Relaxed structures from a DFT study of HfI4 adsorbed on TiN(111), with a full layer of NH in the places of the next N

They can include metastable forms and reference structures, such as a clean host or a free molecule. Learned potentials proposed many of the starting structures, and made any amorphous part.

A slab (H12HfI4N48O12Ti48), relaxed in r2SCAN+rVV10 with the first 48 atoms held:
125
Lattice="10.3475 0 0 -5.1737 8.9612 0 0 0 31" pbc="T T F"
O 1.725 0 5
O 6.898 0 5
O -0.862 1.494 5
O 4.311 1.494 5
O 1.725 2.987 5
O 6.898 2.987 5
O -0.862 4.481 5
O 4.311 4.481 5
O -3.449 5.974 5
O 1.725 5.974 5
O -0.862 7.468 5
O 4.311 7.468 5
Ti 3.449 0 5.95
Ti 8.623 0 5.95
Ti 0.862 1.494 5.95
Ti 6.036 1.494 5.95
Ti -1.725 2.987 5.95
Ti 3.449 2.987 5.95
Ti 0.862 4.481 5.95
Ti 6.036 4.481 5.95
Ti -1.725 5.974 5.95
Ti 3.449 5.974 5.95
Ti -4.311 7.468 5.95
Ti 0.862 7.468 5.95
N 0 0 7.17
N 5.174 0 7.17
N 2.587 1.494 7.17
N 7.761 1.494 7.17
N 0 2.987 7.17
N 5.174 2.987 7.17
N -2.587 4.481 7.17
N 2.587 4.481 7.17
N 0 5.974 7.17
N 5.174 5.974 7.17
N -2.587 7.468 7.17
N 2.587 7.468 7.17
Ti 1.725 0 8.389
Ti 6.898 0 8.389
Ti -0.862 1.494 8.389
Ti 4.311 1.494 8.389
Ti 1.725 2.987 8.389
Ti 6.898 2.987 8.389
Ti -0.862 4.481 8.389
Ti 4.311 4.481 8.389
Ti -3.449 5.974 8.389
Ti 1.725 5.974 8.389
Ti -0.862 7.468 8.389
Ti 4.311 7.468 8.389
N 3.448 0.003 9.609
N 0.861 1.496 9.614
N 6.039 1.494 9.607
N -1.72 2.988 9.613
N 3.455 2.987 9.613
N 0.862 4.477 9.614
N 6.038 4.483 9.607
N -1.726 5.98 9.609
N 3.447 5.97 9.612
N -4.314 7.473 9.611
N 0.861 7.463 9.612
N 3.449 8.956 9.61
Ti -0.007 0.011 10.847
Ti 5.176 0.002 10.816
Ti 2.583 1.498 10.839
Ti 7.771 1.487 10.83
Ti 0.006 2.986 10.843
Ti 5.196 2.991 10.833
Ti -2.579 4.489 10.829
Ti 2.579 4.472 10.842
Ti -0.006 5.962 10.843
Ti 5.175 5.975 10.82
Ti -2.59 7.477 10.83
Ti 2.584 7.463 10.832
N 6.9 -0.001 12.046
N 4.319 1.494 12.038
N 6.9 2.993 12.042
N 4.315 4.483 12.042
N -3.451 5.976 12.048
N -0.861 7.468 12.042
N 4.31 7.468 12.048
N 1.721 0.006 12.055
N -0.853 1.5 12.066
N 1.712 2.986 12.072
N -0.857 4.48 12.058
N 1.713 5.96 12.059
Ti 8.554 3.008 13.207
Ti 8.629 0.012 13.297
Ti 0.896 1.474 13.311
Ti 6.031 1.493 13.288
Ti 3.452 2.992 13.277
Ti 0.867 4.504 13.32
Ti 6.028 4.492 13.308
Ti -1.728 5.973 13.289
Ti 3.451 5.986 13.279
Ti -4.306 7.476 13.291
Ti 0.869 7.472 13.291
Ti -1.716 8.955 13.276
N 2.622 1.491 14.322
N 7.766 1.507 14.325
N 2.59 4.48 14.318
N 7.756 4.477 14.339
N 0.002 5.986 14.334
N -2.581 7.468 14.345
N 5.177 0.002 14.351
N 5.17 2.987 14.35
N 5.167 5.975 14.355
N 2.59 7.472 14.35
N 5.17 8.953 14.353
N 0.075 2.926 14.743
H -0.838 2.467 14.986
H 2.678 1.389 15.338
H 7.672 1.479 15.343
H 2.717 4.538 15.332
H 5.14 2.977 15.367
H -2.551 4.491 15.359
H -0.075 6.009 15.354
H 5.159 5.982 15.372
H -2.581 7.473 15.364
H 2.594 7.457 15.368
H -5.146 8.914 15.373
H -0.027 8.951 15.368
Hf 0.427 3.014 16.788
I 1.804 0.633 17.571
I -1.009 5.314 17.605
I 8.522 1.618 17.731
I 2.726 4.351 17.745

A slab (H12HfI4N48O12Ti48), relaxed in rev-vdW-DF2 with the first 48 atoms held:
125
Lattice="10.362 0 0 -5.181 8.9737 0 0 0 31.0434" pbc="T T F"
O 1.727 0 5.007
O 6.908 0 5.007
O -0.863 1.496 5.007
O 4.317 1.496 5.007
O 1.727 2.991 5.007
O 6.908 2.991 5.007
O -0.863 4.487 5.007
O 4.317 4.487 5.007
O -3.454 5.982 5.007
O 1.727 5.982 5.007
O -0.863 7.479 5.007
O 4.317 7.479 5.007
Ti 3.454 0 5.958
Ti 8.635 0 5.958
Ti 0.863 1.496 5.958
Ti 6.045 1.496 5.958
Ti -1.727 2.991 5.958
Ti 3.454 2.991 5.958
Ti 0.863 4.487 5.958
Ti 6.045 4.487 5.958
Ti -1.727 5.982 5.958
Ti 3.454 5.982 5.958
Ti -4.317 7.479 5.958
Ti 0.863 7.479 5.958
N 0 0 7.18
N 5.181 0 7.18
N 2.591 1.496 7.18
N 7.772 1.496 7.18
N 0 2.991 7.18
N 5.181 2.991 7.18
N -2.591 4.487 7.18
N 2.591 4.487 7.18
N 0 5.982 7.18
N 5.181 5.982 7.18
N -2.591 7.479 7.18
N 2.591 7.479 7.18
Ti 1.727 0 8.401
Ti 6.908 0 8.401
Ti -0.863 1.496 8.401
Ti 4.317 1.496 8.401
Ti 1.727 2.991 8.401
Ti 6.908 2.991 8.401
Ti -0.863 4.487 8.401
Ti 4.317 4.487 8.401
Ti -3.454 5.982 8.401
Ti 1.727 5.982 8.401
Ti -0.863 7.479 8.401
Ti 4.317 7.479 8.401
N 8.634 0.005 9.623
N 0.858 1.5 9.623
N 6.042 1.494 9.623
N -1.73 2.996 9.625
N 3.454 2.988 9.623
N 0.868 4.489 9.623
N 6.044 4.485 9.627
N -1.723 5.982 9.626
N 3.459 5.982 9.625
N -4.32 7.481 9.626
N 0.869 7.476 9.623
N -1.729 8.971 9.625
Ti 2.579 1.493 10.842
Ti 7.764 1.505 10.841
Ti -0.004 3.003 10.844
Ti 2.602 4.485 10.842
Ti 2.603 7.48 10.844
Ti 0.004 8.963 10.842
Ti -0.004 0.013 10.858
Ti 5.176 2.983 10.856
Ti -2.595 4.496 10.856
Ti 0.013 5.985 10.858
Ti 5.191 5.983 10.856
Ti -2.597 7.467 10.85
N 1.717 0.003 12.06
N 6.907 0 12.067
N -0.87 1.512 12.069
N 4.311 1.485 12.058
N 1.727 2.99 12.067
N 6.901 2.993 12.066
N -0.862 4.494 12.063
N 4.323 4.482 12.066
N 1.744 5.985 12.069
N 6.907 5.981 12.086
N -0.856 7.471 12.06
N 4.323 7.483 12.063
Ti 3.463 0.016 13.242
Ti 8.636 0.004 13.307
Ti 0.865 1.499 13.336
Ti 6.045 1.498 13.323
Ti -1.721 2.984 13.274
Ti 3.456 2.993 13.323
Ti 0.866 4.49 13.307
Ti 6.036 4.473 13.306
Ti -1.698 5.985 13.287
Ti 3.445 5.984 13.274
Ti -4.33 7.504 13.287
Ti 0.865 7.481 13.336
N 5.17 2.973 14.342
N -0.002 0.01 14.364
N 2.592 1.481 14.371
N 7.769 1.509 14.379
N -0.013 3.004 14.373
N 2.603 4.491 14.38
N 0.01 5.985 14.364
N 2.608 7.473 14.373
N -0.014 8.968 14.371
N 7.725 4.562 14.497
N 5.268 5.98 14.497
N -2.624 7.42 14.464
H -2.268 8.034 15.244
H -2.244 4.014 15.293
H 4.598 6.045 15.294
H 2.629 1.41 15.402
H 7.77 1.485 15.408
H 5.201 3.027 15.387
H -0.039 3.05 15.405
H 2.582 4.48 15.408
H -0.03 5.901 15.4
H 2.661 7.474 15.405
H 5.125 8.907 15.4
H -0.093 8.964 15.402
Hf -3.395 6.084 16.087
I -1.041 4.809 17.422
I 4.685 7.484 17.423
I 5.682 3.857 17.508
I -2.056 8.403 17.531

A slab (H12HfI4N48O12Ti48), relaxed in vdW-DF2 with the first 48 atoms held:
125
Lattice="10.6041 0 0 -5.3021 9.1834 0 0 0 31.7688" pbc="T T F"
O 1.768 0 5.124
O 7.069 0 5.124
O -0.883 1.531 5.124
O 4.418 1.531 5.124
O 1.768 3.061 5.124
O 7.069 3.061 5.124
O -0.883 4.592 5.124
O 4.418 4.592 5.124
O -3.535 6.122 5.124
O 1.768 6.122 5.124
O -0.883 7.653 5.124
O 4.418 7.653 5.124
Ti 3.534 0 6.098
Ti 8.837 0 6.098
Ti 0.883 1.531 6.098
Ti 6.186 1.531 6.098
Ti -1.768 3.061 6.098
Ti 3.534 3.061 6.098
Ti 0.883 4.592 6.098
Ti 6.186 4.592 6.098
Ti -1.768 6.122 6.098
Ti 3.534 6.122 6.098
Ti -4.418 7.653 6.098
Ti 0.883 7.653 6.098
N 0 0 7.348
N 5.302 0 7.348
N 2.651 1.531 7.348
N 7.953 1.531 7.348
N 0 3.061 7.348
N 5.302 3.061 7.348
N -2.651 4.592 7.348
N 2.651 4.592 7.348
N 0 6.122 7.348
N 5.302 6.122 7.348
N -2.651 7.653 7.348
N 2.651 7.653 7.348
Ti 1.768 0 8.597
Ti 7.069 0 8.597
Ti -0.883 1.531 8.597
Ti 4.418 1.531 8.597
Ti 1.768 3.061 8.597
Ti 7.069 3.061 8.597
Ti -0.883 4.592 8.597
Ti 4.418 4.592 8.597
Ti -3.535 6.122 8.597
Ti 1.768 6.122 8.597
Ti -0.883 7.653 8.597
Ti 4.418 7.653 8.597
N 8.837 0.005 9.847
N 0.878 1.534 9.845
N 6.183 1.528 9.845
N -1.771 3.066 9.848
N 3.534 3.058 9.845
N 0.888 4.594 9.847
N 3.541 6.122 9.848
N 0.89 7.65 9.845
N -1.77 9.179 9.849
N 6.184 4.59 9.852
N -1.764 6.122 9.851
N -4.42 7.655 9.851
Ti -0.003 0.015 11.116
Ti 2.635 1.528 11.09
Ti 7.943 1.541 11.088
Ti 5.294 3.047 11.114
Ti -0.005 3.075 11.094
Ti -2.657 4.603 11.112
Ti 2.665 4.588 11.087
Ti 0.015 6.127 11.116
Ti 5.314 6.123 11.112
Ti -2.66 7.637 11.106
Ti 2.665 7.656 11.093
Ti 0.005 9.17 11.09
N 1.757 -0.001 12.343
N 7.069 0.001 12.342
N -0.891 1.548 12.345
N 4.41 1.517 12.334
N 1.768 3.061 12.342
N 7.063 3.064 12.345
N -0.884 4.601 12.344
N 4.423 4.587 12.345
N 1.786 6.125 12.344
N -0.88 7.644 12.343
N 4.426 7.658 12.344
N 7.068 6.12 12.376
Ti 3.551 0.03 13.533
Ti 8.836 0.002 13.62
Ti 6.192 1.536 13.64
Ti -1.754 3.046 13.572
Ti 3.535 3.07 13.64
Ti 0.884 4.592 13.62
Ti 6.181 4.584 13.63
Ti -1.743 6.119 13.616
Ti 3.514 6.126 13.571
Ti 6.171 7.673 13.616
Ti 0.891 1.532 13.657
Ti 0.881 7.661 13.656
N -0.007 0.018 14.678
N 2.652 1.52 14.68
N 7.95 1.542 14.69
N 5.288 3.038 14.657
N -0.008 3.071 14.683
N 2.662 4.595 14.69
N 0.018 6.127 14.677
N 2.664 7.651 14.682
N -0.01 9.18 14.68
N 7.905 4.668 14.818
N 5.39 6.12 14.816
N -2.697 7.574 14.812
H -2.328 8.211 15.539
H -2.358 4.104 15.608
H 4.735 6.136 15.608
H 5.226 0.007 15.704
H 2.694 1.466 15.704
H 7.956 1.523 15.712
H -0.03 3.104 15.708
H 5.305 3.065 15.69
H 2.64 4.592 15.712
H 0.005 6.065 15.704
H 2.706 7.648 15.707
H 5.246 9.158 15.705
Hf -3.461 6.251 16.537
I 5.823 3.944 17.93
I -1.065 4.969 17.864
I 4.82 7.665 17.865
I -2.094 8.65 17.958
